Relaxed surfaces of CuGa2AsTe2 (I-4m2)

Miller indices refer to the conventional cell with roughly a = 4.2 Å, c = 18.0 Å. A slab's termination, or an adsorbate's site, needn't be the most stable one. Unless it was free, the lattice is the bulk crystal's, which may come from another functional.

A (116) slab (5 As, 5 Cu, 10 Ga and 10 Te atoms), relaxed in r2SCAN+rVV10:
30
Lattice="5.8581 0 0 0 12.4963 0 0 0 22.7578" pbc="T T F"
Te 1.411 6.292 6.776
Te 1.529 10.577 7.082
As 1.557 2.108 7.151
Ga 0.408 4.166 7.736
Cu 0.411 8.389 7.679
Ga 0.26 0.22 7.85
Cu 2.623 6.355 9.025
Te 4.266 8.348 9.175
Ga 2.839 2.061 9.265
Te 4.216 4.322 9.322
As 4.29 0.061 9.426
Ga 2.843 10.55 9.37
Te 1.376 6.319 11.272
Ga 5.761 8.494 11.34
Ga 5.761 0.021 11.418
Cu 5.725 4.258 11.379
As 1.366 10.506 11.379
Te 1.376 2.196 11.486
As 4.29 8.455 13.332
Te 4.216 4.193 13.436
Ga 2.843 10.462 13.388
Ga 2.839 6.455 13.493
Te 4.266 0.167 13.583
Cu 2.623 2.161 13.732
Ga 0.26 8.296 14.908
Ga 0.408 4.35 15.022
Cu 0.411 0.126 15.079
As 1.557 6.407 15.606
Te 1.529 10.435 15.676
Te 1.411 2.223 15.982

A (100) slab (5 As, 5 Cu, 10 Ga and 10 Te atoms), relaxed in r2SCAN+rVV10:
30
Lattice="4.1423 0 0 0 17.77 0 0 0 22.5446" pbc="T T F"
Te 2.071 10.407 6.835
Te 2.071 16.144 6.884
As 2.071 4.362 7.008
Ga 0 5.501 7.618
Cu 0 17.338 7.611
Ga 0 11.708 7.686
Cu 2.071 9.093 9.082
Ga 2.071 14.875 9.088
Te 0 1.529 9.16
Ga 2.071 3.177 9.182
Te 0 7.603 9.179
As 0 13.475 9.275
Cu 0 0.099 11.272
As 2.071 4.544 11.272
Ga 0 5.935 11.272
Te 2.071 10.438 11.272
Ga 0 12.08 11.272
Te 2.071 16.371 11.272
As 0 13.475 13.269
Te 0 1.529 13.385
Ga 2.071 3.177 13.363
Te 0 7.603 13.366
Cu 2.071 9.093 13.463
Ga 2.071 14.875 13.457
Ga 0 5.501 14.927
Ga 0 11.708 14.858
Cu 0 17.338 14.933
As 2.071 4.362 15.537
Te 2.071 10.407 15.71
Te 2.071 16.144 15.661

A (001) slab (4 As, 4 Cu, 8 Ga and 8 Te atoms), relaxed in r2SCAN+rVV10:
24
Lattice="5.8581 0 0 0 5.8581 0 0 0 32.03" pbc="T T F"
Cu 0 0 8.326
Te 4.189 1.669 8.557
Te 1.669 4.189 8.557
Ga 2.929 0 10.201
Ga 0 2.929 10.201
As 1.443 1.443 11.578
As 4.416 4.416 11.578
Ga 2.929 2.929 12.905
Ga 0 0 12.966
Te 4.381 1.477 14.559
Te 1.477 4.381 14.559
Cu 2.929 0 16.015
Cu 0 2.929 16.015
Te 1.452 1.452 17.471
Te 4.406 4.406 17.471
Ga 0 0 19.125
Ga 2.929 2.929 19.064
As 4.372 1.487 20.452
As 1.487 4.372 20.452
Ga 2.929 0 21.829
Ga 0 2.929 21.829
Te 1.26 1.26 23.473
Te 4.598 4.598 23.473
Cu 2.929 2.929 23.704

A (101) slab (4 As, 4 Cu, 8 Ga and 8 Te atoms), relaxed in r2SCAN+rVV10 with the first 10 atoms held:
24
Lattice="4.1423 0 0 -2.0712 9.1232 0 0 0 29.3668" pbc="T T F"
Ga 2.071 1.59 11.533
Te 0 5.825 12.52
Cu 2.071 7.242 12.851
As 2.071 2.446 13.859
Ga 0 3.772 14.169
Te 2.071 8.19 15.198
Ga 2.071 0.649 15.567
Te 0 4.885 16.555
Cu 2.071 6.302 16.885
As 2.071 1.505 17.894
Te 0 0.974 6.896
Ga 2.071 2.032 8.013
Te 0 6.717 8.221
Cu 2.071 8.149 8.705
As 2.071 3.467 9.931
Ga 0 4.893 10.013
Te 0 0.002 11.096
Ga 0 2.832 18.172
Te 2.071 7.292 19.225
Ga 0 8.878 19.64
Cu 2.071 5.176 20.458
Te 0 3.883 20.659
Ga 0 1.51 21.736
As 2.071 0.269 22.052

A (215) slab (7 As, 7 Cu, 14 Ga and 14 Te atoms), relaxed in r2SCAN+rVV10 with the first 14 atoms held:
42
Lattice="9.2625 0 0 -4.6312 10.0196 0 0 0 25.3051" pbc="T T F"
Ga -0.926 8.298 10.853
As -2.779 9.933 11.045
Cu 5.557 5.138 11.456
Te 3.705 6.856 11.604
Ga 2.779 1.978 12.058
Te 0.926 3.847 12.128
Ga 4.631 9.154 12.496
As 7.41 0.77 12.688
Cu 1.852 5.994 13.098
Te 0 7.713 13.247
Ga -0.926 2.834 13.701
Te 6.484 4.703 13.771
Ga 0.926 10.01 14.138
As 3.705 1.626 14.33
Te 2.623 1.319 7.018
As 4.485 8.354 7.612
Ga -0.849 9.225 7.874
Te 1.792 5.261 8.002
Ga -2.638 7.524 8.193
Cu 3.134 3.255 8.514
Ga 0.794 0.322 8.736
Te 8.217 2.175 8.706
Ga 2.85 7.328 9.118
As 0.988 9.056 9.467
Cu 0.193 4.199 9.671
Te -1.77 5.901 10.036
Ga 6.499 1.149 10.373
Te 4.618 3 10.5
Te -3.494 8.625 14.92
Cu -1.638 6.72 14.972
Ga 4.655 3.598 15.362
Te 2.78 5.534 15.479
Cu 3.66 7.807 15.839
Ga 1.954 0.946 15.884
As -0.057 2.564 16.014
Ga 0.399 4.969 16.384
Te 1.895 9.356 16.57
Ga 7.047 1.852 16.918
Te -1.237 6.523 17.522
Cu -0.387 8.878 17.475
As 5.128 3.039 17.744
Te 3.295 1.078 18.183

A (314) slab (9 As, 9 Cu, 18 Ga and 18 Te atoms), relaxed in r2SCAN+rVV10 with the first 20 atoms held:
54
Lattice="9.3553 0 0 1.8341 12.9701 0 0 0 25.3248" pbc="T T F"
As 3.761 8.067 10.656
Ga 2.926 12.816 10.899
Te 10.279 11.114 11.068
Cu 7.521 2.905 11.284
Te 5.681 1.181 11.501
Ga 4.595 5.965 11.67
As 2.844 4.228 11.913
Ga 2.009 8.977 12.156
Te 9.362 7.275 12.324
Cu 8.438 12.036 12.541
Te 6.598 10.312 12.757
Ga 3.678 2.126 12.926
As 1.927 0.389 13.169
Ga 1.092 5.137 13.412
Te 8.445 3.436 13.581
Cu 7.521 8.197 13.797
Te 5.681 6.473 14.014
Ga 4.595 11.257 14.182
As 2.844 9.52 14.426
Ga 9.53 1.298 14.669
Te 1.67 9.595 6.981
Te 8.123 12.514 7.616
Ga 2.18 12.135 7.799
As 3.938 2.629 8.032
Cu 8.066 1.088 8.286
Te 1.01 5.703 8.305
Ga 2.319 7.858 8.723
Cu 9.31 10.501 8.738
Te 7.399 8.816 8.797
Ga 6.242 2.776 8.913
Ga 4.312 0.484 9.111
As 4.418 11.77 9.306
Ga 2.392 3.772 9.531
Te 9.573 2.145 9.937
Cu 8.65 6.849 9.884
Te 6.685 5.15 10.188
Ga 5.56 9.793 10.322
Te 9.45 12.483 14.874
Te 4.832 2.823 15.27
Cu 6.879 4.544 15.285
Ga 3.69 7.475 15.481
As 1.908 5.599 15.703
Cu 5.553 0.537 15.751
Ga 10.526 10.326 16
Te 8.416 8.675 16.196
Ga 2.467 3.247 16.261
Te 5.834 11.772 16.529
Ga 9.051 6.162 16.608
As 0.736 1.768 17.056
Cu 6.162 9.349 17.051
Ga 3.473 12.483 17.295
Te 7.302 4.882 17.759
Te 4.06 8.41 17.96
As 2.335 10.511 18.162

A (314) slab (9 As, 9 Cu, 18 Ga and 18 Te atoms), relaxed in r2SCAN+rVV10 with the first 20 atoms held:
54
Lattice="9.3553 0 0 1.8341 12.9701 0 0 0 25.3994" pbc="T T F"
Te 7.515 8.859 10.731
Ga 4.595 0.673 10.899
As 4.678 11.906 11.142
Ga 2.009 3.685 11.385
Te 9.362 1.983 11.554
Cu 8.438 6.744 11.771
Te 6.598 5.02 11.987
Ga 5.512 9.804 12.156
As 3.761 8.067 12.399
Ga 2.926 12.816 12.642
Te 10.279 11.114 12.81
Cu 7.521 2.905 13.027
Te 5.681 1.181 13.244
Ga 4.595 5.965 13.412
As 2.844 4.228 13.655
Ga 2.009 8.977 13.898
Te 9.362 7.275 14.067
Cu 8.438 12.036 14.283
Te 6.598 10.312 14.5
Ga 3.678 2.126 14.669
As 5.374 10.376 7.264
Te 0.793 0.501 7.658
Te 7.105 3.506 7.752
Ga 6.54 12.319 8
Ga 3.162 1.293 8.187
As 4.521 6.571 8.433
Ga 5.908 8.51 8.699
Cu 9.053 4.422 8.804
Te 1.741 9.557 8.905
Ga 3.682 11.296 8.861
Cu 8.462 1.8 9.121
Ga 5.578 4.643 9.535
Te 8.564 12.773 9.538
As 3.797 2.845 9.952
Ga 3.009 7.567 10.062
Te 0.968 5.83 10.321
Cu 9.39 10.571 10.476
As 1.972 0.329 14.886
Ga 1.153 5.197 15.208
Te 8.408 3.475 15.443
Cu 7.717 8.312 15.709
Ga 9.222 1.04 15.829
Te 5.67 6.554 15.828
As 2.889 9.654 16.079
Ga 4.773 11.338 16.112
Cu 6.147 4.136 16.308
Ga 3.341 7.374 16.697
Te 9.117 12.536 16.819
Ga 10.019 10.068 16.92
Te 4.34 2.654 17.128
Cu 4.885 0.278 17.581
As 1.561 6.025 17.561
Te 9.006 7.939 17.951
Te 5.714 11.182 18.447

A (219) slab (8 As, 8 Cu, 16 Ga and 16 Te atoms), relaxed in r2SCAN+rVV10 with the first 21 atoms held:
48
Lattice="9.2625 0 0 -2.7787 12.1834 0 0 0 24.1534" pbc="T T F"
Te 0 10.568 9.867
Ga 3.705 0.837 10.106
Cu 1.852 8.873 10.187
Ga 2.779 4.725 10.269
As 7.41 3.732 11.2
Te 6.484 7.811 11.183
Te 5.557 11.835 11.218
Ga 0 2.105 11.457
Cu -1.852 10.14 11.538
Ga -0.926 5.992 11.62
Te 2.779 9.079 12.534
Te 4.631 0.919 12.569
As 3.705 4.999 12.551
Ga 5.557 3.372 12.808
Cu 3.705 11.408 12.889
Ga 4.631 7.26 12.97
Te 0.926 2.187 13.92
As 0 6.267 13.902
Te -0.926 10.346 13.885
Cu 2.779 0.492 14.24
Ga 1.852 4.64 14.159
Te 7.235 8.035 6.929
As 6.186 12.144 7.033
Te 8.125 3.884 7.053
Ga -1.714 10.37 7.898
Ga 0.396 2.027 7.998
Cu -0.701 6.187 7.957
As 5.336 1.214 8.344
Te 4.523 5.231 8.409
Te 3.617 9.312 8.424
Cu 5.508 7.605 8.789
Ga 4.378 11.801 8.753
Ga 6.314 3.354 8.96
Te 0.906 6.545 9.837
As 1.847 2.469 9.901
Ga 0.91 8.553 14.357
Ga 7.146 5.88 15.043
Cu 8.058 1.72 15.074
As 5.613 7.727 15.222
Te 4.751 11.513 15.292
Te 6.346 3.451 15.395
Ga 3.473 7.207 16.241
Ga 6.929 9.893 16.334
Ga 2.419 11.028 16.266
Cu 4.091 2.953 16.352
Te 2.483 4.84 16.72
As 1.678 8.75 16.69
Te 3.431 0.603 16.79

A (112) slab (5 As, 5 Cu, 10 Ga and 10 Te atoms), relaxed in r2SCAN+rVV10 with the first 12 atoms held:
30
Lattice="5.8581 0 0 0 9.3553 0 0 0 28.169" pbc="T T F"
Ga 2.929 4.595 11.729
Te 1.465 0.007 11.758
As 4.394 2.844 12.694
Cu 0 7.521 12.694
Te 1.465 5.681 13.629
Ga 2.929 1.092 13.658
Ga 0 3.678 14.511
Te 4.394 8.445 14.54
As 1.465 1.927 15.475
Cu 2.929 6.604 15.475
Ga 0 0.175 16.44
Te 4.394 4.763 16.411
As 3.873 5.109 7.301
Te 1.948 6.933 7.837
Ga 3.129 3.235 8.598
Te 4.402 0.98 8.805
Ga 5.785 5.539 8.953
Cu 2.876 8.412 9.777
As 1.273 3.737 10.037
Ga 5.754 1.9 10.883
Te 4.387 6.676 10.893
Ga 2.914 2.728 17.238
Te 1.383 7.426 17.359
As 4.457 1.115 18.247
Cu 5.701 5.598 18.517
Ga 3.349 8.387 18.761
Te 1.541 3.733 19.234
Cu 3.609 4.859 19.984
Ga 4.945 2.846 20.262
Te 4.633 7.023 20.472

A (118) slab (12 As, 12 Cu, 24 Ga and 24 Te atoms), relaxed in r2SCAN+rVV10:
72
Lattice="5.8581 0 0 0 29.4083 0 0 0 24.8793" pbc="T T F"
Te 1.706 2.411 7.286
Te 4.468 16.862 7.364
Cu 0.089 0.791 8.003
As 1.595 6.281 7.993
As 4.488 20.791 7.954
Te 1.434 10.42 8.131
Te 4.369 24.95 8.056
Ga 0.299 4.349 8.419
Ga 3.211 18.806 8.392
Ga 3.342 22.72 8.795
Ga 0.433 8.235 8.858
Te 1.533 14.519 9.022
Te 4.222 29.051 9.219
Cu 0.384 12.324 9.336
Cu 3.214 26.705 9.304
Ga 2.872 1.897 9.63
Ga 5.744 16.472 9.589
As 4.339 3.865 9.946
As 1.369 18.467 9.93
Ga 5.785 20.451 10.029
Ga 2.874 5.888 10.075
Cu 5.505 24.744 10.339
Te 4.23 8.119 10.438
Cu 2.597 10.151 10.398
Te 1.282 22.732 10.368
Te 4.251 12.097 10.816
Te 1.277 26.719 10.847
Ga 2.824 14.289 11.278
Ga 5.828 28.951 11.356
As 1.384 1.563 11.593
As 4.324 16.218 11.62
Ga 5.79 3.574 11.927
Ga 2.819 18.168 11.901
Te 1.381 5.712 12.288
Te 4.307 20.328 12.251
Cu 2.779 22.352 12.395
Cu 5.708 7.758 12.484
Te 1.378 9.781 12.629
Te 4.31 24.397 12.591
Ga 5.748 11.941 12.978
Ga 2.861 26.535 12.952
As 1.395 13.891 13.259
As 4.313 28.546 13.286
Ga 2.898 1.158 13.523
Ga 5.753 15.821 13.601
Te 4.206 3.39 14.032
Te 1.322 18.012 14.063
Te 1.301 21.991 14.442
Cu 2.576 5.366 14.54
Te 4.211 7.377 14.511
Cu 5.526 19.958 14.481
Ga 5.803 24.221 14.804
Ga 2.856 9.659 14.85
As 4.298 11.642 14.95
As 1.41 26.244 14.933
Ga 5.801 28.212 15.249
Ga 2.815 13.638 15.29
Cu 3.313 17.785 15.543
Cu 0.285 3.405 15.575
Te 1.293 1.058 15.661
Te 4.462 15.591 15.857
Ga 3.362 21.875 16.022
Ga 0.413 7.39 16.084
Ga 0.282 11.304 16.487
Ga 3.228 25.76 16.461
Te 4.363 19.689 16.749
Te 1.44 5.16 16.823
As 1.559 9.318 16.925
As 4.524 23.829 16.886
Cu 3.018 29.318 16.876
Te 1.538 13.247 17.516
Te 4.635 27.698 17.593

A (213) slab (6 As, 6 Cu, 12 Ga and 12 Te atoms), relaxed in r2SCAN+rVV10 with the first 12 atoms held:
36
Lattice="9.2625 0 0 -0.9262 9.3094 0 0 0 23.5854" pbc="T T F"
Cu 7.41 1.659 10.702
Ga 0.926 4.876 10.666
Ga 3.705 7.751 10.737
Te 2.779 0.27 11.136
As 8.336 6.452 11.144
Te 5.557 3.324 11.151
Ga 6.484 5.429 12.434
Cu 3.705 2.212 12.47
Ga 0 8.304 12.505
Te 8.336 0.823 12.904
Te 1.852 3.877 12.919
As 4.631 7.005 12.912
Te 3.512 2.628 7.15
As 6.38 5.492 7.452
Te -0.042 8.575 7.457
Ga 1.043 6.289 7.846
Ga 8.514 4.553 7.884
Cu 4.736 0.777 8.049
Cu 2.174 1.099 8.749
Ga 4.719 4.26 8.79
Ga 7.405 7.2 8.896
Te 0.101 2.646 9.432
As 2.847 5.877 9.42
Te 5.536 9.026 9.386
Ga 2.862 5.966 14.242
Ga 5.54 8.813 14.295
Cu 0.265 2.518 14.425
Te 7.555 4.272 14.611
As 0.894 7.555 14.688
Te 4.611 1.435 14.791
Ga 7.973 6.693 15.441
Ga 2.26 0.52 15.535
Cu 5.273 3.763 15.494
Te 4.201 5.749 16.548
As 6.062 7.743 16.481
Te 0.718 1.905 16.846

A (215) slab (7 As, 7 Cu, 14 Ga and 14 Te atoms), relaxed in r2SCAN+rVV10 with the first 14 atoms held:
42
Lattice="9.2625 0 0 -4.6312 10.0196 0 0 0 25.3484" pbc="T T F"
Ga 3.705 8.572 11.018
Te 6.484 0.422 11.088
Ga 0.926 5.729 11.456
As -0.926 7.364 11.648
Cu 7.41 2.569 12.058
Te 5.557 4.287 12.207
Te 2.779 1.278 12.731
Ga 0 9.428 12.661
Ga -2.779 6.585 13.098
As 4.631 8.221 13.29
Cu 3.705 3.425 13.701
Te 1.852 5.144 13.85
Ga 0.926 0.265 14.304
Te -0.926 2.134 14.374
Te 7.332 2.006 6.845
Te -0.319 8.647 7.494
Cu 8.173 0.087 8.096
As 6.312 5.752 8.177
Ga 1.979 8.323 8.548
Cu 5.734 0.735 8.575
Ga -1.555 3.865 8.563
Te 3.792 2.495 8.674
Ga -1.857 7.555 9.367
Te -3.708 9.549 9.451
Ga 4.678 4.742 9.711
As 2.792 6.517 10.031
Cu 2.067 1.703 10.318
Te 0.093 3.392 10.519
Ga 2.745 7.515 14.709
As 0.873 9.08 14.955
Cu 0.019 4.221 15.451
Te -1.825 6.039 15.499
Ga 6.519 1.096 15.951
Te 4.582 3.07 16.155
As -2.581 9.7 16.432
Cu 5.195 5.517 16.451
Ga 2.31 2.017 16.875
Ga -0.474 8.041 17.037
Te 3.398 7.049 17.269
Ga 4.497 9.408 17.363
Te 0.273 3.257 17.876
As 7.789 1.225 18.147
